Relaxed structures: Fm-3m Pt(100) on Pnma Pt3Ge2(001)

12 cells of Pt(100) on 1 of Pt3Ge2(001), with [010] along [010]; the film is strained by +4.0% and −3.8% in the plane and +0.5% along its normal. The learned potential PET-MAD placed the film on the substrate, for up to three pairs of terminations. DFT then relaxed up to 6 Å on each side of the interface, with the rest of the substrate held and the rest of the film rigid, and the same atoms of each slab alone.

The interface (Ge32Pt120), relaxed in r2SCAN+rVV10:
152
Lattice="7.5684 0 0 0 12.2836 0 0 0 38.4" pbc="T T F"
Ge 3.711 9.257 6.54
Pt 5.719 9.594 7.962
Pt 1.859 8.842 8.112
Ge 3.654 3.029 8.169
Ge 1.828 6.392 8.226
Pt 4.182 7.293 8.158
Pt 3.398 11.146 8.23
Pt 7.119 7.311 8.252
Pt 0.437 11.117 8.331
Ge 5.746 12.048 8.258
Pt 4.246 1.113 9.721
Pt 5.679 3.5 9.72
Pt 3.335 5.029 9.654
Ge 5.692 6 9.728
Ge 1.881 0.149 9.798
Pt 7.089 1.144 9.818
Pt 0.48 4.994 9.756
Ge 3.894 9.206 9.796
Ge 7.457 9.206 9.825
Pt 1.892 2.641 9.945
Pt 1.894 8.754 11.358
Ge 3.929 3.109 11.494
Ge 7.438 3.118 11.482
Ge 1.886 6.193 11.504
Pt 4.23 7.226 11.486
Pt 7.111 7.239 11.542
Pt 3.347 11.169 11.51
Ge 5.688 12.175 11.549
Pt 5.673 9.631 11.632
Pt 0.458 11.163 11.561
Pt 1.892 2.667 13.002
Ge 1.892 0.116 13.204
Pt 4.225 1.121 13.219
Pt 7.128 1.121 13.219
Pt 0.449 5.053 13.247
Pt 3.336 5.053 13.247
Ge 5.676 6.065 13.246
Ge 0.196 9.159 13.232
Ge 3.589 9.159 13.232
Pt 5.676 3.502 13.425
Pt 5.676 9.644 14.753
Ge 0.196 3.018 14.945
Ge 3.589 3.018 14.945
Pt 0.449 11.195 14.93
Pt 3.336 11.195 14.93
Ge 5.676 12.206 14.932
Ge 1.892 6.258 14.973
Pt 4.225 7.263 14.958
Pt 7.128 7.263 14.958
Pt 1.892 8.809 15.175
Pt 5.686 3.469 16.272
Pt 3.329 5.025 16.645
Ge 5.683 6.016 16.577
Ge 1.882 0.078 16.687
Pt 4.248 1.087 16.733
Pt 0.455 5.061 16.681
Ge 3.949 9.292 16.727
Ge 7.348 9.264 16.71
Pt 7.095 1.078 16.779
Pt 1.881 2.636 16.754
Pt 4.215 7.261 18.224
Pt 1.831 8.791 18.183
Pt 3.295 11.135 18.344
Ge 0.025 3.037 18.421
Ge 3.779 2.988 18.4
Ge 1.892 6.286 18.417
Pt 7.078 7.235 18.428
Pt 0.453 11.157 18.418
Pt 5.666 9.645 18.605
Ge 5.651 12.172 18.57
Pt 5.655 4.527 18.831
Pt 4.004 1.026 20.031
Pt 7.344 1.079 19.996
Pt 1.925 2.877 19.967
Pt 0.43 5.182 20.073
Pt 3.371 5.289 20.112
Ge 0.146 9.167 20.185
Ge 5.417 7.179 20.356
Ge 2.006 11.483 20.412
Ge 5.665 2.933 20.687
Pt 5.646 9.305 21.653
Pt 1.929 9.291 21.843
Pt 5.68 5.218 21.889
Pt 0.003 7.274 21.873
Pt 7.54 11.257 21.886
Pt 3.691 7.305 22.026
Pt 3.866 11.246 21.959
Pt 1.888 1.036 22.072
Pt 0.081 3.149 22.063
Pt 3.697 3.168 22.077
Pt 5.691 0.948 22.168
Pt 1.868 5.269 22.251
Pt 3.811 9.283 23.914
Pt 7.531 9.275 23.912
Pt 5.675 3.151 24.036
Pt 7.509 5.206 24.047
Pt 1.854 7.307 24.027
Pt 5.677 7.251 23.966
Pt 1.887 11.293 23.999
Pt 5.691 11.254 23.997
Pt 0 1.064 24.058
Pt 3.784 1.078 24.054
Pt 1.876 3.127 24.117
Pt 3.815 5.197 24.054
Pt 1.891 1.064 25.995
Pt 5.669 1.06 26.001
Pt 3.794 3.135 26.018
Pt 7.54 3.134 26.023
Pt 1.881 5.213 25.994
Pt 5.664 5.207 26.007
Pt 3.786 7.258 25.972
Pt 7.539 7.253 25.983
Pt 1.882 9.279 25.958
Pt 5.674 9.271 25.966
Pt -0.001 11.296 25.981
Pt 3.778 11.292 25.974
Pt 3.776 1.084 27.947
Pt 7.56 1.084 27.947
Pt 1.884 3.132 27.947
Pt 5.668 3.132 27.947
Pt 3.776 5.179 27.947
Pt 7.56 5.179 27.947
Pt 1.884 7.226 27.947
Pt 5.668 7.226 27.947
Pt 3.776 9.273 27.947
Pt 7.56 9.273 27.947
Pt 1.884 11.321 27.947
Pt 5.668 11.321 27.947
Pt 1.886 1.08 29.918
Pt 5.67 1.08 29.918
Pt 3.778 3.128 29.918
Pt 7.562 3.128 29.918
Pt 1.886 5.175 29.918
Pt 5.67 5.175 29.918
Pt 3.778 7.222 29.918
Pt 7.562 7.222 29.918
Pt 1.886 9.27 29.918
Pt 5.67 9.27 29.918
Pt 3.778 11.317 29.918
Pt 7.562 11.317 29.918
Pt 3.779 1.08 31.841
Pt 7.564 1.08 31.841
Pt 1.887 3.127 31.841
Pt 5.671 3.127 31.841
Pt 3.779 5.174 31.841
Pt 7.564 5.174 31.841
Pt 1.887 7.221 31.841
Pt 5.671 7.221 31.841
Pt 3.779 9.269 31.841
Pt 7.564 9.269 31.841
Pt 1.887 11.316 31.841
Pt 5.671 11.316 31.841

The strained slab of Fm-3m Pt(100) alone (Pt72), relaxed in r2SCAN+rVV10:
72
Lattice="7.5684 0 0 0 12.2836 0 0 0 23.04" pbc="T T F"
Pt 1.885 1.111 6.643
Pt 5.669 1.111 6.643
Pt 3.777 3.158 6.643
Pt 7.562 3.158 6.643
Pt 1.885 5.205 6.643
Pt 5.669 5.205 6.643
Pt 3.778 7.252 6.643
Pt 7.562 7.252 6.642
Pt 1.886 9.3 6.643
Pt 5.669 9.299 6.643
Pt 3.777 11.347 6.643
Pt 7.562 11.347 6.643
Pt 3.776 1.106 8.563
Pt 7.56 1.106 8.563
Pt 1.884 3.153 8.563
Pt 5.668 3.153 8.563
Pt 3.776 5.2 8.563
Pt 7.56 5.2 8.563
Pt 1.884 7.248 8.562
Pt 5.668 7.248 8.563
Pt 3.776 9.295 8.563
Pt 7.561 9.295 8.562
Pt 1.884 11.343 8.563
Pt 5.668 11.342 8.563
Pt 1.882 1.1 10.533
Pt 5.666 1.1 10.533
Pt 3.774 3.148 10.534
Pt 7.558 3.148 10.534
Pt 1.882 5.195 10.533
Pt 5.666 5.195 10.533
Pt 3.774 7.242 10.533
Pt 7.558 7.243 10.533
Pt 1.881 9.29 10.533
Pt 5.666 9.289 10.533
Pt 3.774 11.337 10.533
Pt 7.558 11.337 10.533
Pt 3.774 1.096 12.504
Pt 7.558 1.096 12.504
Pt 1.882 3.143 12.504
Pt 5.666 3.143 12.504
Pt 3.774 5.191 12.504
Pt 7.558 5.191 12.504
Pt 1.882 7.238 12.504
Pt 5.666 7.238 12.504
Pt 3.774 9.285 12.504
Pt 7.558 9.285 12.504
Pt 1.882 11.333 12.504
Pt 5.666 11.333 12.504
Pt 1.884 1.092 14.475
Pt 5.669 1.092 14.475
Pt 3.776 3.14 14.475
Pt 7.561 3.14 14.475
Pt 1.884 5.187 14.475
Pt 5.669 5.187 14.475
Pt 3.776 7.234 14.475
Pt 7.561 7.234 14.475
Pt 1.884 9.281 14.475
Pt 5.669 9.281 14.475
Pt 3.776 11.329 14.475
Pt 7.561 11.329 14.475
Pt 3.778 1.092 16.398
Pt 7.562 1.092 16.398
Pt 1.885 3.139 16.398
Pt 5.67 3.139 16.398
Pt 3.778 5.186 16.398
Pt 7.562 5.186 16.398
Pt 1.885 7.234 16.398
Pt 5.67 7.234 16.398
Pt 3.778 9.281 16.398
Pt 7.562 9.281 16.398
Pt 1.885 11.328 16.398
Pt 5.67 11.328 16.398

The interface (Ge32Pt120), relaxed in r2SCAN+rVV10:
152
Lattice="7.5684 0 0 0 12.2836 0 0 0 40.32" pbc="T T F"
Ge 0.106 3.059 7.222
Ge 3.685 3.066 7.221
Pt 5.678 3.48 8.62
Ge 5.675 6.035 8.777
Pt 4.197 1.144 8.935
Pt 7.163 1.141 8.933
Pt 1.897 2.645 8.918
Pt 0.403 4.982 8.949
Pt 3.383 4.98 8.949
Ge 1.895 0.149 8.994
Ge 1.893 6.31 10.435
Ge 5.677 12.05 10.409
Pt 4.266 7.272 10.472
Pt 7.09 7.278 10.469
Pt 1.896 8.787 10.497
Pt 0.46 11.13 10.505
Pt 3.326 11.13 10.506
Ge 3.924 3.106 10.561
Ge 7.431 3.107 10.557
Pt 5.677 9.585 10.723
Pt 1.892 2.617 12.041
Ge 1.891 0.09 12.209
Pt 4.249 1.107 12.197
Pt 7.103 1.108 12.196
Pt 0.471 5.049 12.243
Pt 3.317 5.042 12.249
Ge 5.678 6.083 12.217
Ge 0.134 9.171 12.171
Ge 3.655 9.171 12.173
Pt 5.677 3.537 12.358
Pt 5.676 9.644 13.734
Ge 0.196 3.018 13.927
Ge 3.589 3.018 13.927
Pt 4.225 7.263 13.94
Pt 7.128 7.263 13.94
Pt 0.449 11.195 13.911
Pt 3.336 11.195 13.911
Ge 5.676 12.206 13.913
Ge 1.892 6.258 13.955
Pt 1.892 8.809 14.156
Pt 5.676 3.475 15.423
Pt 0.441 5.021 15.64
Pt 3.344 5.021 15.64
Ge 5.676 6.026 15.624
Ge 1.892 0.077 15.666
Pt 4.233 1.089 15.668
Pt 7.12 1.089 15.668
Ge 3.98 9.266 15.652
Ge 7.373 9.266 15.652
Pt 1.892 2.64 15.845
Pt 1.894 8.773 17.131
Pt 4.252 7.231 17.344
Pt 7.108 7.231 17.336
Ge 3.941 3.12 17.4
Ge 7.414 3.121 17.399
Ge 1.895 6.222 17.355
Pt 0.469 11.193 17.444
Pt 3.318 11.194 17.44
Ge 5.678 12.221 17.424
Pt 5.677 9.668 17.505
Pt 1.893 2.727 18.826
Ge 0.142 9.117 18.996
Ge 3.641 9.13 18.996
Ge 1.895 0.333 19.102
Pt 4.28 1.228 19.083
Pt 7.076 1.229 19.083
Pt 5.678 3.52 19.12
Pt 0.501 5.003 19.08
Pt 3.287 5.002 19.081
Ge 5.681 5.947 19.094
Pt 5.68 9.722 20.429
Pt 0.413 11.27 20.504
Pt 3.376 11.271 20.511
Pt 4.225 7.177 20.614
Pt 7.13 7.168 20.629
Pt 1.893 8.678 20.695
Ge 5.678 0.142 20.926
Ge 1.895 6.046 20.937
Ge 3.836 9.339 22.085
Ge 7.534 9.349 22.087
Pt 5.691 1.248 23.044
Pt 1.907 5.178 23.134
Pt 1.911 1.272 23.235
Pt 5.698 5.23 23.165
Pt 0.052 11.598 23.212
Pt 3.765 11.589 23.215
Pt 0.002 3.229 23.261
Pt 3.817 3.233 23.261
Pt 0.018 7.182 23.326
Pt 3.8 7.171 23.318
Pt 1.905 9.411 23.541
Pt 5.687 9.364 23.573
Pt 0.006 1.17 25.208
Pt 3.811 1.17 25.208
Pt 1.909 3.226 25.204
Pt 5.693 3.188 25.178
Pt 3.818 5.238 25.229
Pt 7.568 5.238 25.23
Pt 1.91 7.259 25.33
Pt 5.691 7.254 25.349
Pt 1.907 11.462 25.323
Pt 5.692 11.458 25.299
Pt 0.02 9.36 25.453
Pt 3.792 9.36 25.453
Pt 1.908 1.194 27.244
Pt 5.692 1.188 27.217
Pt 0.01 3.19 27.197
Pt 3.806 3.19 27.197
Pt 1.908 5.193 27.224
Pt 5.692 5.198 27.259
Pt 0.023 7.245 27.28
Pt 3.793 7.245 27.281
Pt 1.907 9.347 27.324
Pt 5.691 9.34 27.323
Pt 0.009 11.435 27.276
Pt 3.806 11.435 27.276
Pt 0.016 1.141 29.218
Pt 3.8 1.141 29.218
Pt 1.908 3.188 29.218
Pt 5.692 3.188 29.218
Pt 0.016 5.236 29.218
Pt 3.8 5.236 29.218
Pt 1.908 7.283 29.218
Pt 5.692 7.283 29.218
Pt 0.016 9.33 29.218
Pt 3.8 9.33 29.218
Pt 1.908 11.378 29.218
Pt 5.692 11.378 29.218
Pt 1.91 1.137 31.19
Pt 5.694 1.137 31.19
Pt 0.018 3.185 31.19
Pt 3.802 3.185 31.19
Pt 1.91 5.232 31.19
Pt 5.694 5.232 31.19
Pt 0.018 7.279 31.19
Pt 3.802 7.279 31.19
Pt 1.91 9.326 31.19
Pt 5.694 9.326 31.19
Pt 0.018 11.374 31.19
Pt 3.802 11.374 31.19
Pt 0.019 1.137 33.112
Pt 3.803 1.137 33.112
Pt 1.911 3.184 33.112
Pt 5.696 3.184 33.112
Pt 0.019 5.231 33.112
Pt 3.803 5.231 33.112
Pt 1.911 7.278 33.112
Pt 5.696 7.278 33.112
Pt 0.019 9.326 33.112
Pt 3.803 9.326 33.112
Pt 1.911 11.373 33.112
Pt 5.696 11.373 33.112

The interface (Ge32Pt120), relaxed in r2SCAN+rVV10:
152
Lattice="7.5684 0 0 0 12.2836 0 0 0 40.32" pbc="T T F"
Ge 0.092 9.242 7.235
Ge 3.7 9.252 7.233
Pt 5.679 9.644 8.663
Ge 1.889 6.27 8.763
Ge 5.675 12.196 8.816
Pt 4.211 7.31 8.908
Pt 7.149 7.307 8.906
Pt 1.897 8.779 8.862
Pt 0.41 11.128 8.983
Pt 3.376 11.127 8.983
Ge 1.893 0.221 10.44
Pt 0.486 5.011 10.413
Pt 3.3 5.011 10.409
Ge 5.676 5.959 10.39
Pt 4.261 1.144 10.497
Pt 7.094 1.151 10.495
Pt 5.675 3.49 10.491
Ge 3.914 9.215 10.562
Ge 7.442 9.217 10.56
Pt 1.896 2.686 10.693
Pt 1.892 8.727 12.039
Ge 3.904 3.128 12.143
Ge 7.454 3.13 12.14
Ge 1.893 6.174 12.186
Pt 4.25 7.232 12.213
Pt 7.102 7.234 12.21
Pt 0.468 11.175 12.218
Pt 3.319 11.167 12.223
Ge 5.677 12.201 12.213
Pt 5.676 9.665 12.366
Pt 1.892 2.667 13.693
Ge 1.892 0.116 13.894
Pt 4.225 1.121 13.909
Pt 7.128 1.121 13.909
Pt 0.449 5.053 13.938
Pt 3.336 5.053 13.938
Ge 5.676 6.065 13.936
Ge 0.196 9.159 13.922
Ge 3.589 9.159 13.922
Pt 5.676 3.502 14.115
Pt 5.676 9.644 15.443
Ge 0.196 3.018 15.636
Ge 3.589 3.018 15.636
Pt 4.225 7.263 15.649
Pt 7.128 7.263 15.649
Pt 0.449 11.195 15.62
Pt 3.336 11.195 15.62
Ge 5.676 12.206 15.622
Ge 1.892 6.258 15.664
Pt 1.892 8.809 15.865
Pt 5.675 3.5 17.105
Ge 1.89 0.04 17.398
Pt 4.254 1.072 17.398
Pt 7.095 1.073 17.402
Pt 0.455 5.039 17.363
Pt 3.324 5.039 17.369
Ge 5.674 6.049 17.356
Ge 3.925 9.252 17.402
Ge 7.425 9.251 17.402
Pt 1.89 2.601 17.478
Pt 1.891 8.811 18.849
Ge 3.943 3.105 18.973
Ge 7.409 3.115 18.974
Ge 1.889 6.402 19.077
Pt 4.276 7.311 19.053
Pt 7.072 7.311 19.053
Pt 5.675 9.604 19.113
Pt 0.499 11.084 19.103
Pt 3.281 11.085 19.104
Ge 5.673 12.019 19.114
Pt 1.889 2.578 20.407
Pt 0.426 5.113 20.55
Pt 3.353 5.108 20.541
Pt 4.195 1.034 20.557
Pt 7.153 1.036 20.55
Pt 5.673 3.6 20.677
Ge 5.673 6.261 20.908
Ge 1.89 12.195 20.937
Ge 0.055 3.035 22.08
Ge 3.713 3.042 22.079
Pt 5.664 7.225 23.076
Pt 1.879 11.162 23.084
Pt 1.875 7.202 23.216
Pt 5.66 11.151 23.211
Pt 3.795 0.833 23.26
Pt 7.529 0.826 23.256
Pt 7.567 5.245 23.268
Pt 3.757 5.252 23.262
Pt 3.765 9.182 23.259
Pt 7.558 9.185 23.259
Pt 5.665 3.013 23.526
Pt 1.882 3.066 23.589
Pt 3.771 7.152 25.217
Pt 7.553 7.152 25.218
Pt 1.878 9.206 25.187
Pt 5.662 9.165 25.19
Pt 3.772 11.222 25.218
Pt 7.552 11.221 25.218
Pt 1.878 0.944 25.313
Pt 5.663 0.944 25.328
Pt 5.662 5.137 25.3
Pt 1.879 5.154 25.339
Pt 3.788 3.044 25.45
Pt 7.54 3.044 25.45
Pt 1.878 7.183 27.25
Pt 5.662 7.182 27.215
Pt 3.77 9.185 27.194
Pt 7.554 9.186 27.194
Pt 1.878 11.189 27.216
Pt 5.662 11.188 27.247
Pt 3.765 0.949 27.276
Pt 7.56 0.949 27.276
Pt 1.879 3.047 27.313
Pt 5.663 3.037 27.325
Pt 3.781 5.137 27.273
Pt 7.544 5.137 27.273
Pt 1.878 0.993 29.214
Pt 5.663 0.993 29.214
Pt 3.771 3.04 29.214
Pt 7.555 3.04 29.214
Pt 1.878 5.087 29.214
Pt 5.663 5.087 29.214
Pt 3.771 7.134 29.214
Pt 7.555 7.134 29.214
Pt 1.878 9.182 29.214
Pt 5.663 9.182 29.214
Pt 3.771 11.229 29.214
Pt 7.555 11.229 29.214
Pt 3.773 0.989 31.186
Pt 7.557 0.989 31.186
Pt 1.881 3.036 31.186
Pt 5.665 3.036 31.186
Pt 3.773 5.083 31.186
Pt 7.557 5.083 31.186
Pt 1.881 7.13 31.186
Pt 5.665 7.13 31.186
Pt 3.773 9.178 31.186
Pt 7.557 9.178 31.186
Pt 1.881 11.225 31.186
Pt 5.665 11.225 31.186
Pt 1.882 0.988 33.109
Pt 5.666 0.988 33.109
Pt 3.774 3.035 33.109
Pt 7.558 3.035 33.109
Pt 1.882 5.082 33.109
Pt 5.666 5.082 33.109
Pt 3.774 7.13 33.109
Pt 7.558 7.13 33.109
Pt 1.882 9.177 33.109
Pt 5.666 9.177 33.109
Pt 3.774 11.224 33.109
Pt 7.558 11.224 33.109
